Relaxed structures from a DFT study of Al(CH3CH(CH2)CH3)3 adsorbed on Al-terminated θ-CuAl2(001) precovered with 1.1 acac per nm²

They can include metastable forms and reference structures, such as a clean host or a free molecule. Learned potentials proposed many of the starting structures, and made any amorphous part.

A slab (Al80C10Cu30H14O4), relaxed in rev-vdW-DF2 with the first 60 atoms held:
138
Lattice="13.5152 0 0 0 13.5152 0 0 0 27.5" pbc="T T F"
Al 2.275 0.068 6
Al 5.474 0.428 6
Al 13.447 2.275 6
Al 3.131 2.635 6
Al 7.681 2.771 6
Al 10.88 3.131 6
Al 5.338 4.978 6
Al 8.537 5.338 6
Al 13.087 5.474 6
Al 2.771 5.834 6
Al 10.744 7.681 6
Al 0.428 8.041 6
Al 4.978 8.177 6
Al 8.177 8.537 6
Al 2.635 10.384 6
Al 5.834 10.744 6
Al 10.384 10.88 6
Al 0.068 11.24 6
Al 8.041 13.087 6
Al 11.24 13.447 6
Cu 0 0 7.218
Cu 9.461 1.352 7.218
Cu 5.406 2.703 7.218
Cu 1.352 4.055 7.218
Cu 10.812 5.406 7.218
Cu 6.758 6.758 7.218
Cu 2.703 8.109 7.218
Cu 12.164 9.461 7.218
Cu 8.109 10.812 7.218
Cu 4.055 12.164 7.218
Al 3.987 0.924 8.435
Al 7.186 1.284 8.435
Al 11.736 1.419 8.435
Al 1.419 1.779 8.435
Al 9.393 3.627 8.435
Al 12.591 3.987 8.435
Al 3.627 4.122 8.435
Al 6.826 4.482 8.435
Al 1.284 6.33 8.435
Al 4.482 6.69 8.435
Al 9.033 6.826 8.435
Al 12.232 7.186 8.435
Al 6.69 9.033 8.435
Al 9.889 9.393 8.435
Al 0.924 9.529 8.435
Al 4.122 9.889 8.435
Al 12.096 11.736 8.435
Al 1.779 12.096 8.435
Al 6.33 12.232 8.435
Al 9.529 12.591 8.435
Cu 0 0 9.653
Cu 9.461 1.352 9.653
Cu 5.406 2.703 9.653
Cu 1.352 4.055 9.653
Cu 10.812 5.406 9.653
Cu 6.758 6.758 9.653
Cu 2.703 8.109 9.653
Cu 12.164 9.461 9.653
Cu 8.109 10.812 9.653
Cu 4.055 12.164 9.653
Al 2.272 0.098 10.782
Al 5.466 0.425 10.838
Al 3.113 2.625 10.818
Al 7.689 2.755 10.832
Al 10.916 3.137 10.781
Al 5.309 4.997 10.818
Al 8.539 5.292 10.755
Al 2.772 5.84 10.773
Al 10.647 7.702 10.776
Al 0.447 7.994 10.814
Al 2.645 10.389 10.83
Al 5.828 10.697 10.772
Al 10.408 10.946 10.755
Al 0.096 11.255 10.814
Al 8.012 13.078 10.817
Al 13.464 2.312 10.904
Al 13.097 5.44 10.876
Al 4.991 8.153 10.921
Al 8.094 8.542 10.936
Al 11.253 13.486 10.851
Cu 9.428 1.329 12.131
Cu 5.407 2.689 12.136
Cu 1.372 4.071 12.08
Cu 10.854 5.441 12.127
Cu 6.764 6.716 12.082
Cu 12.188 9.444 12.142
Cu 8.095 10.769 12.122
Cu 4.037 12.2 12.1
Cu 13.502 0.085 12.166
Cu 2.731 8.121 12.191
Al 12.407 7.165 12.948
Al 3.799 0.98 13.038
Al 3.695 4.244 13.018
Al 6.954 4.414 13.041
Al 9.91 9.366 13.003
Al 4.302 9.957 13.032
Al 7.129 1.149 13.09
Al 11.7 1.629 13.053
Al 9.482 3.614 13.126
Al 0.994 9.704 13.051
Al 12.082 11.758 13.098
Al 1.779 12.205 13.137
Al 6.304 12.152 13.119
Al 9.578 12.529 13.065
Al 8.965 6.61 13.151
Al 1.683 6.184 13.313
Al 4.551 6.74 13.342
Al 1.325 1.884 13.378
Al 12.664 4.069 13.407
Al 6.653 8.856 13.562
O 0.107 6.58 14.24
O 9.331 8.085 14.245
O 5.459 7.48 14.805
O 0.813 2.589 14.969
C 13.187 5.284 14.989
C 8.057 8.495 15.022
H 11.218 6.142 15.414
H 8.864 10.491 15.403
C 1.369 3.554 15.716
C 0.889 4.831 15.717
C 6.305 6.867 15.681
H 5.347 4.952 15.814
C 7.588 7.299 15.775
H 3.345 2.742 15.892
C 12.09 5.722 15.946
C 8.492 9.611 15.957
H 1.339 5.539 16.427
C 2.542 3.127 16.546
H 11.742 4.849 16.52
C 5.716 5.752 16.481
H 8.246 6.84 16.524
H 9.286 9.27 16.645
H 7.632 9.942 16.559
H 12.46 6.481 16.659
H 4.847 6.114 17.055
H 2.251 2.296 17.208
H 2.936 3.953 17.152
H 6.455 5.326 17.172

A slab (Al80C10Cu30H14O4), relaxed in rev-vdW-DF2 with the first 60 atoms held:
138
Lattice="13.5152 0 0 0 13.5152 0 0 0 27.5" pbc="T T F"
Al 2.275 0.068 6
Al 5.474 0.428 6
Al 13.447 2.275 6
Al 3.131 2.635 6
Al 7.681 2.771 6
Al 10.88 3.131 6
Al 5.338 4.978 6
Al 8.537 5.338 6
Al 13.087 5.474 6
Al 2.771 5.834 6
Al 10.744 7.681 6
Al 0.428 8.041 6
Al 4.978 8.177 6
Al 8.177 8.537 6
Al 2.635 10.384 6
Al 5.834 10.744 6
Al 10.384 10.88 6
Al 0.068 11.24 6
Al 8.041 13.087 6
Al 11.24 13.447 6
Cu 0 0 7.218
Cu 9.461 1.352 7.218
Cu 5.406 2.703 7.218
Cu 1.352 4.055 7.218
Cu 10.812 5.406 7.218
Cu 6.758 6.758 7.218
Cu 2.703 8.109 7.218
Cu 12.164 9.461 7.218
Cu 8.109 10.812 7.218
Cu 4.055 12.164 7.218
Al 3.987 0.924 8.435
Al 7.186 1.284 8.435
Al 11.736 1.419 8.435
Al 1.419 1.779 8.435
Al 9.393 3.627 8.435
Al 12.591 3.987 8.435
Al 3.627 4.122 8.435
Al 6.826 4.482 8.435
Al 1.284 6.33 8.435
Al 4.482 6.69 8.435
Al 9.033 6.826 8.435
Al 12.232 7.186 8.435
Al 6.69 9.033 8.435
Al 9.889 9.393 8.435
Al 0.924 9.529 8.435
Al 4.122 9.889 8.435
Al 12.096 11.736 8.435
Al 1.779 12.096 8.435
Al 6.33 12.232 8.435
Al 9.529 12.591 8.435
Cu 0 0 9.653
Cu 9.461 1.352 9.653
Cu 5.406 2.703 9.653
Cu 1.352 4.055 9.653
Cu 10.812 5.406 9.653
Cu 6.758 6.758 9.653
Cu 2.703 8.109 9.653
Cu 12.164 9.461 9.653
Cu 8.109 10.812 9.653
Cu 4.055 12.164 9.653
Al 2.272 0.098 10.782
Al 5.466 0.425 10.838
Al 3.113 2.625 10.818
Al 7.689 2.755 10.832
Al 10.916 3.137 10.781
Al 5.309 4.997 10.819
Al 8.54 5.292 10.754
Al 2.772 5.84 10.773
Al 10.647 7.702 10.776
Al 0.447 7.994 10.814
Al 2.646 10.388 10.831
Al 5.828 10.696 10.772
Al 10.408 10.945 10.755
Al 0.096 11.255 10.814
Al 8.012 13.078 10.817
Al 13.463 2.312 10.904
Al 13.097 5.44 10.876
Al 4.991 8.152 10.921
Al 8.095 8.541 10.936
Al 11.253 13.486 10.851
Cu 9.428 1.329 12.131
Cu 5.407 2.689 12.136
Cu 1.372 4.07 12.08
Cu 10.854 5.441 12.127
Cu 6.765 6.716 12.082
Cu 12.189 9.444 12.141
Cu 8.095 10.769 12.122
Cu 4.038 12.2 12.101
Cu 13.502 0.085 12.166
Cu 2.731 8.12 12.191
Al 12.407 7.165 12.947
Al 3.799 0.98 13.038
Al 3.694 4.243 13.018
Al 6.955 4.413 13.039
Al 9.911 9.367 13.003
Al 4.303 9.955 13.032
Al 7.129 1.15 13.09
Al 11.699 1.628 13.052
Al 9.482 3.613 13.126
Al 0.994 9.704 13.051
Al 12.082 11.757 13.098
Al 1.779 12.205 13.137
Al 6.305 12.154 13.118
Al 9.578 12.528 13.065
Al 8.966 6.611 13.15
Al 1.683 6.184 13.313
Al 4.552 6.739 13.342
Al 1.325 1.883 13.378
Al 12.664 4.068 13.407
Al 6.654 8.856 13.562
O 0.107 6.579 14.241
O 9.332 8.085 14.244
O 5.461 7.475 14.806
O 0.81 2.589 14.968
C 13.186 5.285 14.989
C 8.058 8.493 15.023
H 11.217 6.143 15.411
H 8.863 10.489 15.407
C 1.365 3.553 15.717
C 0.886 4.83 15.718
C 6.309 6.86 15.678
H 5.358 4.942 15.805
C 7.591 7.295 15.772
H 3.339 2.737 15.895
C 12.087 5.723 15.944
C 8.492 9.608 15.959
H 1.337 5.538 16.429
C 2.537 3.124 16.548
H 11.738 4.85 16.518
C 5.726 5.74 16.474
H 8.251 6.835 16.519
H 9.286 9.267 16.647
H 7.631 9.937 16.561
H 12.457 6.482 16.657
H 4.857 6.095 17.052
H 2.244 2.295 17.211
H 2.933 3.95 17.153
H 6.468 5.312 17.161

A slab (Al81C22Cu30H41O4), relaxed in rev-vdW-DF2 with the first 60 atoms held:
178
Lattice="13.5152 0 0 0 13.5152 0 0 0 27.5" pbc="T T F"
Al 2.275 0.068 6
Al 5.474 0.428 6
Al 13.447 2.275 6
Al 3.131 2.635 6
Al 7.681 2.771 6
Al 10.88 3.131 6
Al 5.338 4.978 6
Al 8.537 5.338 6
Al 13.087 5.474 6
Al 2.771 5.834 6
Al 10.744 7.681 6
Al 0.428 8.041 6
Al 4.978 8.177 6
Al 8.177 8.537 6
Al 2.635 10.384 6
Al 5.834 10.744 6
Al 10.384 10.88 6
Al 0.068 11.24 6
Al 8.041 13.087 6
Al 11.24 13.447 6
Cu 0 0 7.218
Cu 9.461 1.352 7.218
Cu 5.406 2.703 7.218
Cu 1.352 4.055 7.218
Cu 10.812 5.406 7.218
Cu 6.758 6.758 7.218
Cu 2.703 8.109 7.218
Cu 12.164 9.461 7.218
Cu 8.109 10.812 7.218
Cu 4.055 12.164 7.218
Al 3.987 0.924 8.435
Al 7.186 1.284 8.435
Al 11.736 1.419 8.435
Al 1.419 1.779 8.435
Al 9.393 3.627 8.435
Al 12.591 3.987 8.435
Al 3.627 4.122 8.435
Al 6.826 4.482 8.435
Al 1.284 6.33 8.435
Al 4.482 6.69 8.435
Al 9.033 6.826 8.435
Al 12.232 7.186 8.435
Al 6.69 9.033 8.435
Al 9.889 9.393 8.435
Al 0.924 9.529 8.435
Al 4.122 9.889 8.435
Al 12.096 11.736 8.435
Al 1.779 12.096 8.435
Al 6.33 12.232 8.435
Al 9.529 12.591 8.435
Cu 0 0 9.653
Cu 9.461 1.352 9.653
Cu 5.406 2.703 9.653
Cu 1.352 4.055 9.653
Cu 10.812 5.406 9.653
Cu 6.758 6.758 9.653
Cu 2.703 8.109 9.653
Cu 12.164 9.461 9.653
Cu 8.109 10.812 9.653
Cu 4.055 12.164 9.653
Al 13.138 5.536 10.729
Al 2.29 0.063 10.827
Al 5.526 0.425 10.773
Al 13.397 2.296 10.774
Al 3.145 2.613 10.763
Al 10.843 3.155 10.813
Al 2.818 5.832 10.807
Al 10.729 7.67 10.829
Al 0.461 8.093 10.842
Al 8.185 8.499 10.762
Al 2.618 10.393 10.777
Al 5.839 10.696 10.799
Al 0.052 11.21 10.81
Al 8.052 13.095 10.814
Al 11.209 13.403 10.8
Al 7.687 2.804 10.883
Al 5.333 4.948 10.9
Al 8.508 5.32 10.855
Al 4.957 8.113 10.856
Al 10.376 10.83 10.893
Cu 5.42 2.75 12.085
Cu 1.421 4.035 12.087
Cu 10.808 5.424 12.112
Cu 2.683 8.216 12.145
Cu 8.118 10.808 12.144
Cu 4.056 12.145 12.115
Cu 0.008 13.466 12.112
Cu 9.451 1.418 12.169
Cu 6.605 6.644 12.166
Cu 12.152 9.402 12.218
Al 11.837 1.454 13.022
Al 1.487 1.674 13.013
Al 12.534 7.02 12.959
Al 4.314 9.909 13.02
Al 1.7 11.784 12.953
Al 6.383 12.403 13.045
Al 4.084 0.847 13.104
Al 12.716 4.045 13.057
Al 6.804 8.967 13.108
Al 9.74 9.025 13.053
Al 11.969 11.746 13.063
Al 9.499 12.629 13.142
Al 7.183 1.404 13.228
Al 1.644 6.222 13.234
Al 8.798 6.503 13.298
Al 3.479 3.497 13.351
Al 10.092 3.462 13.475
Al 4.527 7.202 13.57
Al 0.773 9.156 13.576
Al 6.583 4.426 13.788
O 3.226 6.051 14.3
O 8.199 5.153 14.51
O 7.038 2.695 14.613
C 3.674 4.777 14.924
H 13.197 0.409 15.221
C 9.277 4.312 15.175
H 10.673 5.998 15.216
O 5.34 7.281 15.26
C 5.122 4.922 15.413
H 12.761 7.33 15.445
Al 1.286 11.147 15.509
H 11.561 9.533 15.567
H 1.639 8.147 15.688
C 0.767 8.832 15.71
H 4.024 9.582 15.692
H 1.703 4.408 15.773
H 5.758 11.367 15.828
C 7.645 2.552 15.857
C 10.215 5.265 15.901
C 5.63 6.169 15.859
H 12.287 11.711 15.947
H 3.52 12.206 15.901
C 8.7 3.335 16.13
H 5.382 4.093 16.086
C 2.751 4.508 16.107
H 7.046 0.53 16.232
C 13.04 8.066 16.227
C 13.215 0.114 16.291
C 13.244 12.092 16.348
H 1.864 0.476 16.381
H 11.037 4.696 16.365
H 11.039 0.249 16.459
C 11.83 8.963 16.471
C 3.043 11.371 16.454
H 3.029 3.566 16.607
H 1.051 9.474 16.583
C 4.061 10.225 16.599
C 7.03 1.515 16.732
H 9.683 5.819 16.696
H 7.396 6.993 16.747
C 5.496 10.751 16.706
H 11.889 1.771 16.838
H 2.809 5.329 16.846
H 10.955 8.361 16.761
H 6.227 9.927 16.767
C 11.94 0.673 16.934
C 0.94 0.761 16.912
H 5.969 1.742 16.937
H 0.867 1.861 16.883
C 6.599 6.277 16.995
H 9.192 3.225 17.101
H 7.032 5.304 17.257
H 0.704 6.57 17.306
H 12.026 9.683 17.282
H 13.253 11.78 17.416
C 13.383 7.264 17.488
H 2.82 11.784 17.459
H 5.607 11.383 17.604
H 7.569 1.434 17.685
H 12.516 6.674 17.827
H 2.736 8.908 17.765
C 3.751 9.332 17.803
H 6.058 6.671 17.873
H 4.46 8.492 17.863
H 11.905 0.422 18.008
H 1.053 0.459 17.968
H 0.159 7.936 18.313
H 3.832 9.913 18.737

A slab (Al81C22Cu30H41O4), relaxed in rev-vdW-DF2 with the first 60 atoms held:
178
Lattice="13.5152 0 0 0 13.5152 0 0 0 27.5" pbc="T T F"
Al 2.275 0.068 6
Al 5.474 0.428 6
Al 13.447 2.275 6
Al 3.131 2.635 6
Al 7.681 2.771 6
Al 10.88 3.131 6
Al 5.338 4.978 6
Al 8.537 5.338 6
Al 13.087 5.474 6
Al 2.771 5.834 6
Al 10.744 7.681 6
Al 0.428 8.041 6
Al 4.978 8.177 6
Al 8.177 8.537 6
Al 2.635 10.384 6
Al 5.834 10.744 6
Al 10.384 10.88 6
Al 0.068 11.24 6
Al 8.041 13.087 6
Al 11.24 13.447 6
Cu 0 0 7.218
Cu 9.461 1.352 7.218
Cu 5.406 2.703 7.218
Cu 1.352 4.055 7.218
Cu 10.812 5.406 7.218
Cu 6.758 6.758 7.218
Cu 2.703 8.109 7.218
Cu 12.164 9.461 7.218
Cu 8.109 10.812 7.218
Cu 4.055 12.164 7.218
Al 3.987 0.924 8.435
Al 7.186 1.284 8.435
Al 11.736 1.419 8.435
Al 1.419 1.779 8.435
Al 9.393 3.627 8.435
Al 12.591 3.987 8.435
Al 3.627 4.122 8.435
Al 6.826 4.482 8.435
Al 1.284 6.33 8.435
Al 4.482 6.69 8.435
Al 9.033 6.826 8.435
Al 12.232 7.186 8.435
Al 6.69 9.033 8.435
Al 9.889 9.393 8.435
Al 0.924 9.529 8.435
Al 4.122 9.889 8.435
Al 12.096 11.736 8.435
Al 1.779 12.096 8.435
Al 6.33 12.232 8.435
Al 9.529 12.591 8.435
Cu 0 0 9.653
Cu 9.461 1.352 9.653
Cu 5.406 2.703 9.653
Cu 1.352 4.055 9.653
Cu 10.812 5.406 9.653
Cu 6.758 6.758 9.653
Cu 2.703 8.109 9.653
Cu 12.164 9.461 9.653
Cu 8.109 10.812 9.653
Cu 4.055 12.164 9.653
Al 13.138 5.535 10.729
Al 2.29 0.063 10.827
Al 5.526 0.425 10.773
Al 13.398 2.295 10.774
Al 3.145 2.612 10.763
Al 10.844 3.155 10.813
Al 2.819 5.831 10.807
Al 10.73 7.669 10.829
Al 0.461 8.093 10.841
Al 8.186 8.499 10.762
Al 2.618 10.393 10.777
Al 5.839 10.695 10.798
Al 0.053 11.21 10.81
Al 8.052 13.094 10.813
Al 11.209 13.402 10.799
Al 7.687 2.804 10.883
Al 5.333 4.947 10.9
Al 8.508 5.319 10.854
Al 4.958 8.111 10.855
Al 10.376 10.829 10.893
Cu 5.421 2.748 12.084
Cu 1.421 4.034 12.086
Cu 10.809 5.424 12.112
Cu 2.685 8.213 12.143
Cu 8.118 10.806 12.144
Cu 4.057 12.144 12.114
Cu 0.008 13.465 12.113
Cu 9.452 1.417 12.168
Cu 6.606 6.643 12.166
Cu 12.152 9.402 12.218
Al 11.837 1.453 13.021
Al 1.487 1.673 13.013
Al 12.535 7.019 12.957
Al 4.314 9.906 13.018
Al 1.701 11.784 12.952
Al 6.384 12.402 13.045
Al 4.083 0.846 13.104
Al 12.717 4.044 13.056
Al 6.805 8.965 13.108
Al 9.74 9.024 13.054
Al 11.967 11.748 13.062
Al 9.496 12.628 13.143
Al 7.184 1.402 13.227
Al 1.645 6.22 13.234
Al 3.481 3.497 13.35
Al 8.799 6.502 13.297
Al 10.094 3.46 13.474
Al 4.528 7.201 13.569
Al 0.777 9.155 13.569
Al 6.585 4.423 13.787
O 3.227 6.05 14.3
O 8.202 5.151 14.508
O 7.04 2.693 14.612
C 3.676 4.776 14.922
H 13.258 0.414 15.226
C 9.28 4.31 15.173
H 10.677 5.994 15.213
O 5.345 7.279 15.256
C 5.123 4.921 15.413
H 12.75 7.336 15.418
Al 1.292 11.137 15.505
H 11.566 9.543 15.577
H 1.638 8.135 15.677
C 0.769 8.823 15.704
H 4.031 9.568 15.672
H 1.705 4.406 15.768
H 5.766 11.353 15.812
C 7.648 2.55 15.855
C 10.219 5.262 15.898
C 5.634 6.167 15.856
H 12.296 11.72 15.931
H 3.528 12.19 15.887
C 8.702 3.333 16.128
H 5.383 4.091 16.085
C 2.752 4.503 16.104
H 7.041 0.529 16.232
C 13.038 8.058 16.211
C 13.24 0.112 16.294
C 13.253 12.089 16.343
H 11.061 0.269 16.393
H 11.041 4.69 16.36
C 3.052 11.355 16.443
H 1.887 0.453 16.453
C 11.834 8.959 16.472
H 3.028 3.56 16.601
H 1.052 9.458 16.582
C 4.07 10.208 16.581
C 7.031 1.514 16.732
H 9.689 5.814 16.695
H 7.408 6.984 16.734
H 6.237 9.908 16.743
C 5.506 10.733 16.687
H 11.914 1.778 16.811
H 2.811 5.322 16.845
H 10.956 8.357 16.755
C 11.95 0.678 16.9
H 5.972 1.747 16.941
H 0.888 1.841 16.94
C 0.952 0.74 16.959
C 6.607 6.274 16.989
H 9.195 3.223 17.099
H 7.035 5.3 17.254
H 0.69 6.531 17.258
H 12.037 9.665 17.293
H 2.836 11.769 17.449
H 13.248 11.771 17.409
C 13.379 7.231 17.456
H 5.619 11.361 17.587
H 7.572 1.431 17.684
H 2.747 8.885 17.741
H 12.508 6.646 17.791
H 4.472 8.473 17.839
C 3.761 9.31 17.782
H 6.072 6.677 17.866
H 1.029 0.425 18.014
H 11.878 0.419 17.97
H 0.168 7.887 18.289
H 3.841 9.889 18.718

A slab (Al81C22Cu30H41O4), relaxed in rev-vdW-DF2 with the first 60 atoms held:
178
Lattice="13.5152 0 0 0 13.5152 0 0 0 27.5" pbc="T T F"
Al 2.275 0.068 6
Al 5.474 0.428 6
Al 13.447 2.275 6
Al 3.131 2.635 6
Al 7.681 2.771 6
Al 10.88 3.131 6
Al 5.338 4.978 6
Al 8.537 5.338 6
Al 13.087 5.474 6
Al 2.771 5.834 6
Al 10.744 7.681 6
Al 0.428 8.041 6
Al 4.978 8.177 6
Al 8.177 8.537 6
Al 2.635 10.384 6
Al 5.834 10.744 6
Al 10.384 10.88 6
Al 0.068 11.24 6
Al 8.041 13.087 6
Al 11.24 13.447 6
Cu 0 0 7.218
Cu 9.461 1.352 7.218
Cu 5.406 2.703 7.218
Cu 1.352 4.055 7.218
Cu 10.812 5.406 7.218
Cu 6.758 6.758 7.218
Cu 2.703 8.109 7.218
Cu 12.164 9.461 7.218
Cu 8.109 10.812 7.218
Cu 4.055 12.164 7.218
Al 3.987 0.924 8.435
Al 7.186 1.284 8.435
Al 11.736 1.419 8.435
Al 1.419 1.779 8.435
Al 9.393 3.627 8.435
Al 12.591 3.987 8.435
Al 3.627 4.122 8.435
Al 6.826 4.482 8.435
Al 1.284 6.33 8.435
Al 4.482 6.69 8.435
Al 9.033 6.826 8.435
Al 12.232 7.186 8.435
Al 6.69 9.033 8.435
Al 9.889 9.393 8.435
Al 0.924 9.529 8.435
Al 4.122 9.889 8.435
Al 12.096 11.736 8.435
Al 1.779 12.096 8.435
Al 6.33 12.232 8.435
Al 9.529 12.591 8.435
Cu 0 0 9.653
Cu 9.461 1.352 9.653
Cu 5.406 2.703 9.653
Cu 1.352 4.055 9.653
Cu 10.812 5.406 9.653
Cu 6.758 6.758 9.653
Cu 2.703 8.109 9.653
Cu 12.164 9.461 9.653
Cu 8.109 10.812 9.653
Cu 4.055 12.164 9.653
Al 2.287 0.058 10.806
Al 3.145 2.592 10.796
Al 10.869 3.118 10.793
Al 13.112 5.523 10.767
Al 2.838 5.827 10.8
Al 10.713 7.691 10.787
Al 5.004 8.224 10.772
Al 8.198 8.494 10.784
Al 2.591 10.393 10.8
Al 5.849 10.771 10.823
Al 10.371 10.873 10.841
Al 11.204 13.415 10.778
Al 5.488 0.424 10.859
Al 13.445 2.264 10.853
Al 7.657 2.742 10.873
Al 5.427 4.945 10.875
Al 8.526 5.274 10.892
Al 0.429 8.094 10.855
Al 0.047 11.237 10.866
Al 8.006 13.096 10.907
Cu 8.091 10.766 12.039
Cu 5.388 2.701 12.136
Cu 1.395 4 12.14
Cu 10.811 5.404 12.083
Cu 6.785 6.71 12.122
Cu 4.073 12.101 12.068
Cu 0.011 13.502 12.137
Cu 9.361 1.373 12.225
Cu 2.615 8.189 12.175
Cu 12.148 9.486 12.158
Al 1.204 6.305 13.034
Al 12.233 7.157 13.006
Al 4.239 9.854 13.046
Al 1.772 11.92 13.01
Al 11.748 1.384 13.063
Al 1.73 1.641 13.058
Al 12.663 3.948 13.056
Al 3.653 4.24 13.052
Al 4.417 6.804 13.053
Al 6.724 9.001 13.08
Al 9.803 9.228 13.051
Al 11.87 11.824 13.054
Al 9.361 12.558 13.248
Al 4.212 0.722 13.279
Al 9.022 6.712 13.273
Al 10.032 3.501 13.388
Al 6.352 12.155 13.363
Al 0.729 9.317 13.507
Al 7.277 1.981 13.576
Al 6.281 4.852 13.695
O 7.536 3.662 14.339
O 5.517 13.471 14.432
O 7.938 12.298 14.505
C 8.833 4.072 14.936
H 0.177 0.569 15.223
C 6.362 0.983 15.167
C 8.79 5.563 15.228
H 12.231 7.823 15.193
H 4.697 2.42 15.262
O 6.418 5.817 15.312
H 1.242 8.06 15.522
Al 1.369 11.105 15.536
H 4.689 10.328 15.594
H 9.707 5.918 15.715
C 7.611 6.198 15.675
C 0.536 8.903 15.653
H 11.455 10.088 15.741
H 12.468 11.987 15.837
C 7.993 12.749 15.823
C 5.391 1.879 15.927
H 3.283 8.342 15.878
H 7.149 8.266 15.985
C 7.242 0.295 16.143
H 9.081 2.213 16.057
C 12.686 8.323 16.081
H 11.411 0.627 16.218
C 9.045 3.3 16.233
C 0.054 0.265 16.283
H 9.924 11.956 16.313
C 13.429 12.248 16.32
H 5.948 2.64 16.497
C 7.667 7.443 16.508
C 11.677 9.367 16.542
H 2.215 0.424 16.596
H 4.789 1.281 16.636
H 0.959 9.354 16.583
C 4.231 10.178 16.597
H 3.352 12.136 16.634
H 12.365 2.043 16.731
H 10.007 3.592 16.682
H 8.697 7.747 16.733
H 4.799 8.068 16.745
C 3.893 8.692 16.725
C 3.001 11.086 16.695
C 8.892 11.958 16.707
C 12.294 0.944 16.8
H 0.021 6.428 16.756
H 10.73 8.885 16.83
H 8.565 10.905 16.754
C 1.276 0.777 17.047
H 1.306 1.879 17.05
H 8.242 3.513 16.964
C 12.879 7.226 17.133
H 7.262 0.659 17.174
H 11.914 6.772 17.414
H 7.123 7.267 17.45
H 12.048 9.927 17.416
H 13.316 11.932 17.379
H 6.205 9.968 17.535
H 5.576 11.636 17.513
C 5.292 10.579 17.63
H 3.329 8.497 17.653
H 2.58 10.996 17.722
H 8.906 12.373 17.724
H 12.112 0.677 17.855
H 13.335 7.639 18.048
H 1.256 0.436 18.096
H 4.902 10.442 18.653
